Relaxed crystal structures

Lu(SeO3)F (P21/c), relaxed in HSE06:
{"group": "P2_1/c", "cell": {"a": 6.506, "b": 6.914, "c": 7.124, "beta": 98.05}, "sites": [["Lu", "4e", 0.1397, 0.1389, 0.3269], ["Se", "4e", 0.3497, 0.6217, 0.2886], ["O", "4e", 0.175, 0.0252, 0.6479], ["O", "4e", 0.1762, 0.6921, 0.7765], ["O", "4e", 0.4829, 0.1851, 0.3589], ["F", "4e", 0.162, 0.1246, 0.0277]]}

Lu(SeO3)Cl (Pnma), relaxed in HSE06:
{"group": "Pnma", "cell": {"a": 7.371, "b": 6.845, "c": 8.633}, "sites": [["Lu", "4c", 0.1006, 0.25, 0.0388], ["Se", "4c", 0.217, 0.25, 0.6333], ["Cl", "4c", 0.4244, 0.25, 0.1885], ["O", "4c", 0.2502, 0.25, 0.8239], ["O", "8d", 0.1356, 0.5727, 0.0716]]}

LuO2H (R-3m), relaxed in HSE06:
{"group": "R-3m", "cell": {"a": 3.427, "c": 13.594}, "sites": [["H", "3a", 0, 0, 0], ["Lu", "3b", 0, 0, 0.5], ["O", "6c", 0, 0, 0.0888]]}
